Relaxed structures from a DFT study of CH2C(O)CHC(C)O adsorbed on Mo(111)

They can include metastable forms and reference structures, such as a clean host or a free molecule. Learned potentials proposed many of the starting structures, and made any amorphous part.

A slab (C5H3Mo84O2), relaxed in rev-vdW-DF2 with the first 42 atoms held:
94
Lattice="11.7814 0 0 -5.8907 10.203 0 0 0 25" pbc="T T F"
Mo 9.257 0.486 6
Mo 1.683 1.943 6
Mo 5.891 3.401 6
Mo -1.683 4.859 6
Mo 2.525 6.316 6
Mo 6.732 7.774 6
Mo -0.841 9.231 6
Mo 6.732 0.972 6.909
Mo -0.841 2.429 6.909
Mo 3.366 3.887 6.909
Mo 7.574 5.344 6.909
Mo 0 6.802 6.909
Mo 4.208 8.26 6.909
Mo -3.366 9.717 6.909
Mo 0 0 7.818
Mo 4.208 1.458 7.818
Mo 8.415 2.915 7.818
Mo 0.842 4.373 7.818
Mo 5.049 5.83 7.818
Mo -2.525 7.288 7.818
Mo 1.683 8.745 7.818
Mo 9.257 0.486 8.727
Mo 1.683 1.943 8.727
Mo 5.891 3.401 8.727
Mo -1.683 4.859 8.727
Mo 2.525 6.316 8.727
Mo 6.732 7.774 8.727
Mo -0.841 9.231 8.727
Mo 6.732 0.972 9.636
Mo -0.841 2.429 9.636
Mo 3.366 3.887 9.636
Mo 7.574 5.344 9.636
Mo 0 6.802 9.636
Mo 4.208 8.26 9.636
Mo -3.366 9.717 9.636
Mo 0 0 10.545
Mo 4.208 1.458 10.545
Mo 8.415 2.915 10.545
Mo 0.842 4.373 10.545
Mo 5.049 5.83 10.545
Mo -2.525 7.288 10.545
Mo 1.683 8.745 10.545
Mo 9.255 0.487 11.465
Mo 1.686 1.933 11.453
Mo 5.881 3.404 11.462
Mo -1.681 4.857 11.467
Mo 2.527 6.312 11.468
Mo 6.738 7.785 11.466
Mo -0.846 9.228 11.472
Mo 6.729 0.962 12.392
Mo -0.842 2.423 12.393
Mo 3.354 3.876 12.354
Mo 7.576 5.351 12.381
Mo 0.004 6.793 12.393
Mo 4.207 8.248 12.393
Mo -3.349 9.72 12.396
Mo 0.004 0.009 13.305
Mo 4.189 1.474 13.292
Mo 8.398 2.917 13.287
Mo 0.856 4.34 13.291
Mo 5.041 5.832 13.302
Mo -2.517 7.291 13.306
Mo 1.676 8.734 13.302
Mo 9.226 0.455 14.233
Mo 1.693 1.97 14.232
Mo 5.889 3.385 14.218
Mo 2.502 6.282 14.247
Mo 6.745 7.803 14.244
Mo -1.633 4.864 14.256
Mo -0.852 9.261 14.276
Mo 6.736 0.973 15.025
Mo 7.569 5.351 14.994
Mo 0.015 6.771 15.027
Mo 4.213 8.254 15.023
Mo -0.981 2.43 15.054
Mo 3.426 3.998 15.135
Mo -3.326 9.639 15.125
Mo 1.664 8.715 15.742
Mo 4.207 1.518 15.787
Mo 8.365 2.933 15.762
Mo 5.111 5.882 15.796
Mo -2.504 7.213 15.77
Mo 5.859 10.183 15.785
Mo 0.876 4.286 16.008
C 0.765 2.107 16.178
C 1.844 1.482 16.909
O 1.727 0.116 17.062
C 2.761 3.701 17.426
C 3.966 4.527 17.37
C 2.896 2.219 17.536
H 4.862 4.027 17.771
O 1.594 4.301 17.823
H 3.78 5.527 17.814
H 3.376 1.792 18.43

A slab (C5H3Mo84O2), relaxed in rev-vdW-DF2 with the first 42 atoms held:
94
Lattice="11.7814 0 0 -5.8907 10.203 0 0 0 25" pbc="T T F"
Mo 9.257 0.486 6
Mo 1.683 1.943 6
Mo 5.891 3.401 6
Mo -1.683 4.859 6
Mo 2.525 6.316 6
Mo 6.732 7.774 6
Mo -0.841 9.231 6
Mo 6.732 0.972 6.909
Mo -0.841 2.429 6.909
Mo 3.366 3.887 6.909
Mo 7.574 5.344 6.909
Mo 0 6.802 6.909
Mo 4.208 8.26 6.909
Mo -3.366 9.717 6.909
Mo 0 0 7.818
Mo 4.208 1.458 7.818
Mo 8.415 2.915 7.818
Mo 0.842 4.373 7.818
Mo 5.049 5.83 7.818
Mo -2.525 7.288 7.818
Mo 1.683 8.745 7.818
Mo 9.257 0.486 8.727
Mo 1.683 1.943 8.727
Mo 5.891 3.401 8.727
Mo -1.683 4.859 8.727
Mo 2.525 6.316 8.727
Mo 6.732 7.774 8.727
Mo -0.841 9.231 8.727
Mo 6.732 0.972 9.636
Mo -0.841 2.429 9.636
Mo 3.366 3.887 9.636
Mo 7.574 5.344 9.636
Mo 0 6.802 9.636
Mo 4.208 8.26 9.636
Mo -3.366 9.717 9.636
Mo 0 0 10.545
Mo 4.208 1.458 10.545
Mo 8.415 2.915 10.545
Mo 0.842 4.373 10.545
Mo 5.049 5.83 10.545
Mo -2.525 7.288 10.545
Mo 1.683 8.745 10.545
Mo 9.252 0.486 11.469
Mo 1.678 1.947 11.469
Mo 5.88 3.401 11.451
Mo -1.684 4.856 11.466
Mo 2.532 6.306 11.466
Mo 6.733 7.772 11.465
Mo -0.834 9.236 11.464
Mo 6.732 0.98 12.353
Mo -0.851 2.422 12.397
Mo 3.359 3.864 12.393
Mo 7.569 5.34 12.394
Mo 0.004 6.791 12.382
Mo 4.198 8.259 12.391
Mo -3.371 9.72 12.39
Mo 11.77 0.003 13.3
Mo 4.229 1.458 13.292
Mo 8.376 2.91 13.29
Mo 0.838 4.358 13.306
Mo 5.051 5.814 13.304
Mo -2.52 7.293 13.284
Mo 1.682 8.745 13.303
Mo 5.902 3.368 14.23
Mo 2.534 6.284 14.247
Mo 6.714 7.801 14.235
Mo -0.862 9.239 14.223
Mo 9.238 0.51 14.256
Mo 1.705 1.932 14.275
Mo -1.711 4.806 14.25
Mo -0.884 2.42 15.03
Mo -0.002 6.794 14.995
Mo 4.189 8.249 15.024
Mo -3.375 9.7 15.02
Mo 6.793 0.857 15.139
Mo 3.273 3.88 15.12
Mo 7.636 5.447 15.054
Mo 11.764 0.012 15.742
Mo 4.242 1.416 15.79
Mo 0.756 4.383 15.769
Mo 5.035 5.852 15.782
Mo -2.495 7.31 15.758
Mo 1.69 8.656 15.795
Mo 8.314 2.915 16.008
C 6.477 4.103 16.18
C 5.398 3.481 16.913
O 4.274 4.264 17.066
C 6.975 0.12 17.375
C 6.859 1.575 17.431
C 5.508 2.199 17.537
O 7.961 2.289 17.823
H 0.207 9.792 17.777
H 2.047 9.986 17.811
H 4.897 1.993 18.429

A slab (C5H3Mo84O2), relaxed in rev-vdW-DF2 with the first 42 atoms held:
94
Lattice="11.7814 0 0 -5.8907 10.203 0 0 0 25" pbc="T T F"
Mo 9.257 0.486 6
Mo 1.683 1.943 6
Mo 5.891 3.401 6
Mo -1.683 4.859 6
Mo 2.525 6.316 6
Mo 6.732 7.774 6
Mo -0.841 9.231 6
Mo 6.732 0.972 6.909
Mo -0.841 2.429 6.909
Mo 3.366 3.887 6.909
Mo 7.574 5.344 6.909
Mo 0 6.802 6.909
Mo 4.208 8.26 6.909
Mo -3.366 9.717 6.909
Mo 0 0 7.818
Mo 4.208 1.458 7.818
Mo 8.415 2.915 7.818
Mo 0.842 4.373 7.818
Mo 5.049 5.83 7.818
Mo -2.525 7.288 7.818
Mo 1.683 8.745 7.818
Mo 9.257 0.486 8.727
Mo 1.683 1.943 8.727
Mo 5.891 3.401 8.727
Mo -1.683 4.859 8.727
Mo 2.525 6.316 8.727
Mo 6.732 7.774 8.727
Mo -0.841 9.231 8.727
Mo 6.732 0.972 9.636
Mo -0.841 2.429 9.636
Mo 3.366 3.887 9.636
Mo 7.574 5.344 9.636
Mo 0 6.802 9.636
Mo 4.208 8.26 9.636
Mo -3.366 9.717 9.636
Mo 0 0 10.545
Mo 4.208 1.458 10.545
Mo 8.415 2.915 10.545
Mo 0.842 4.373 10.545
Mo 5.049 5.83 10.545
Mo -2.525 7.288 10.545
Mo 1.683 8.745 10.545
Mo 9.261 0.487 11.458
Mo 1.681 1.944 11.466
Mo 5.883 3.405 11.469
Mo -1.693 4.861 11.455
Mo 2.527 6.314 11.466
Mo 6.741 7.767 11.471
Mo -0.842 9.227 11.465
Mo -0.843 2.438 12.345
Mo 6.723 0.975 12.386
Mo 3.361 3.882 12.393
Mo 7.564 5.328 12.396
Mo -0.007 6.797 12.393
Mo 4.219 8.252 12.387
Mo -3.378 9.711 12.396
Mo 0.001 0.008 13.305
Mo 4.194 1.448 13.3
Mo 8.421 2.919 13.281
Mo 0.81 4.372 13.293
Mo 5.054 5.827 13.311
Mo -2.523 7.274 13.318
Mo 1.688 8.746 13.285
Mo 9.233 0.49 14.197
Mo 1.664 1.96 14.239
Mo -1.691 4.823 14.235
Mo 2.511 6.277 14.243
Mo -0.861 9.252 14.237
Mo 5.894 3.393 14.28
Mo 6.739 7.762 14.273
Mo 6.719 0.95 15.01
Mo 3.34 3.87 15.028
Mo 4.219 8.271 15.008
Mo -3.399 9.705 15.043
Mo -0.823 2.343 15.064
Mo 7.49 5.336 15.129
Mo 0.061 6.898 15.063
Mo 4.19 1.455 15.743
Mo 8.435 2.862 15.779
Mo 4.963 5.845 15.771
Mo -2.526 7.282 15.797
Mo 1.714 8.77 15.761
Mo 5.891 10.179 15.823
Mo 0.779 4.389 15.912
C -1.063 5.516 16.207
C -2.144 4.889 16.933
O -0.751 1.603 17.088
O -3.272 5.668 17.084
C -0.707 2.92 17.455
C -2.05 3.588 17.527
C 0.498 3.485 17.953
H 1.317 2.791 18.158
H 9.104 3.373 18.405
H 0.409 4.345 18.627

A slab (C5H3Mo84O2), relaxed in rev-vdW-DF2 with the first 42 atoms held:
94
Lattice="11.7814 0 0 -5.8907 10.203 0 0 0 25" pbc="T T F"
Mo 9.257 0.486 6
Mo 1.683 1.943 6
Mo 5.891 3.401 6
Mo -1.683 4.859 6
Mo 2.525 6.316 6
Mo 6.732 7.774 6
Mo -0.841 9.231 6
Mo 6.732 0.972 6.909
Mo -0.841 2.429 6.909
Mo 3.366 3.887 6.909
Mo 7.574 5.344 6.909
Mo 0 6.802 6.909
Mo 4.208 8.26 6.909
Mo -3.366 9.717 6.909
Mo 0 0 7.818
Mo 4.208 1.458 7.818
Mo 8.415 2.915 7.818
Mo 0.842 4.373 7.818
Mo 5.049 5.83 7.818
Mo -2.525 7.288 7.818
Mo 1.683 8.745 7.818
Mo 9.257 0.486 8.727
Mo 1.683 1.943 8.727
Mo 5.891 3.401 8.727
Mo -1.683 4.859 8.727
Mo 2.525 6.316 8.727
Mo 6.732 7.774 8.727
Mo -0.841 9.231 8.727
Mo 6.732 0.972 9.636
Mo -0.841 2.429 9.636
Mo 3.366 3.887 9.636
Mo 7.574 5.344 9.636
Mo 0 6.802 9.636
Mo 4.208 8.26 9.636
Mo -3.366 9.717 9.636
Mo 0 0 10.545
Mo 4.208 1.458 10.545
Mo 8.415 2.915 10.545
Mo 0.842 4.373 10.545
Mo 5.049 5.83 10.545
Mo -2.525 7.288 10.545
Mo 1.683 8.745 10.545
Mo 9.255 0.487 11.466
Mo 1.676 1.947 11.469
Mo 5.881 3.404 11.454
Mo -1.681 4.857 11.466
Mo 2.534 6.309 11.471
Mo 6.731 7.769 11.466
Mo -0.837 9.233 11.458
Mo 6.731 0.98 12.345
Mo -0.847 2.424 12.393
Mo 3.356 3.87 12.396
Mo 7.567 5.339 12.394
Mo 0.012 6.795 12.387
Mo 4.196 8.253 12.396
Mo -3.375 9.72 12.386
Mo 4.213 1.461 13.28
Mo 8.384 2.914 13.293
Mo 0.846 4.37 13.311
Mo 5.051 5.816 13.318
Mo -2.52 7.288 13.286
Mo 1.684 8.752 13.305
Mo 5.877 10.193 13.3
Mo 9.238 0.502 14.239
Mo 5.882 3.365 14.234
Mo -1.696 4.819 14.243
Mo 6.713 7.794 14.237
Mo -0.865 9.235 14.197
Mo 1.687 1.936 14.28
Mo 2.531 6.304 14.273
Mo -0.868 2.412 15.028
Mo 0.011 6.814 15.008
Mo 4.174 8.248 15.043
Mo -3.38 9.695 15.009
Mo 6.75 0.885 15.063
Mo 3.283 3.878 15.13
Mo 7.635 5.44 15.063
Mo 5.873 10.2 15.743
Mo 4.228 1.405 15.78
Mo 0.756 4.387 15.771
Mo 5.048 5.824 15.798
Mo -2.493 7.312 15.761
Mo 1.683 8.721 15.822
Mo 8.352 2.93 15.91
C 6.511 4.058 16.207
C 5.43 3.43 16.933
O 6.822 0.143 17.087
O 4.303 4.21 17.086
C 6.866 1.459 17.456
C 5.524 2.129 17.527
C 8.073 2.024 17.951
H 8.893 1.33 18.155
H 4.897 1.915 18.406
H 7.985 2.885 18.625

A slab (C5H3Mo84O2), relaxed in rev-vdW-DF2 with the first 42 atoms held:
94
Lattice="11.7814 0 0 -5.8907 10.203 0 0 0 25" pbc="T T F"
Mo 9.257 0.486 6
Mo 1.683 1.943 6
Mo 5.891 3.401 6
Mo -1.683 4.859 6
Mo 2.525 6.316 6
Mo 6.732 7.774 6
Mo -0.841 9.231 6
Mo 6.732 0.972 6.909
Mo -0.841 2.429 6.909
Mo 3.366 3.887 6.909
Mo 7.574 5.344 6.909
Mo 0 6.802 6.909
Mo 4.208 8.26 6.909
Mo -3.366 9.717 6.909
Mo 0 0 7.818
Mo 4.208 1.458 7.818
Mo 8.415 2.915 7.818
Mo 0.842 4.373 7.818
Mo 5.049 5.83 7.818
Mo -2.525 7.288 7.818
Mo 1.683 8.745 7.818
Mo 9.257 0.486 8.727
Mo 1.683 1.943 8.727
Mo 5.891 3.401 8.727
Mo -1.683 4.859 8.727
Mo 2.525 6.316 8.727
Mo 6.732 7.774 8.727
Mo -0.841 9.231 8.727
Mo 6.732 0.972 9.636
Mo -0.841 2.429 9.636
Mo 3.366 3.887 9.636
Mo 7.574 5.344 9.636
Mo 0 6.802 9.636
Mo 4.208 8.26 9.636
Mo -3.366 9.717 9.636
Mo 0 0 10.545
Mo 4.208 1.458 10.545
Mo 8.415 2.915 10.545
Mo 0.842 4.373 10.545
Mo 5.049 5.83 10.545
Mo -2.525 7.288 10.545
Mo 1.683 8.745 10.545
Mo 9.263 0.484 11.464
Mo 1.685 1.942 11.466
Mo 5.89 3.4 11.454
Mo -1.681 4.858 11.464
Mo 2.523 6.309 11.464
Mo 6.737 7.789 11.472
Mo -0.842 9.226 11.467
Mo 6.735 0.958 12.382
Mo -0.835 2.416 12.399
Mo 3.373 3.881 12.366
Mo 7.565 5.348 12.373
Mo -0.006 6.797 12.389
Mo 4.22 8.253 12.405
Mo -3.349 9.714 12.4
Mo 0.011 0.006 13.328
Mo 4.196 1.454 13.274
Mo 8.407 2.915 13.289
Mo 0.847 4.343 13.313
Mo 5.054 5.83 13.287
Mo -2.542 7.294 13.305
Mo 1.689 8.742 13.298
Mo 9.238 0.452 14.24
Mo 5.88 3.375 14.191
Mo -1.691 4.879 14.238
Mo 2.524 6.331 14.207
Mo 1.732 1.933 14.261
Mo 6.717 7.787 14.273
Mo -0.844 9.246 14.277
Mo 6.746 0.97 15.014
Mo 7.536 5.336 15.005
Mo 0.002 6.802 15.009
Mo -0.957 2.419 15.063
Mo 3.433 4.002 15.06
Mo 4.221 8.239 15.053
Mo -3.323 9.638 15.139
Mo 1.688 8.729 15.748
Mo 11.771 0.007 15.809
Mo 4.252 1.513 15.779
Mo 8.368 2.922 15.759
Mo 0.772 4.305 15.809
Mo -2.515 7.211 15.767
Mo 5.127 5.713 15.874
C 0.832 2.151 16.235
C 1.928 1.51 16.926
O 2.424 4.312 17.028
O 1.76 0.137 17.066
C 3.391 3.497 17.479
C 3.078 2.092 17.616
C 4.615 4.25 17.743
H 5.474 3.663 18.087
H 3.549 1.496 18.406
H 4.414 5.126 18.39
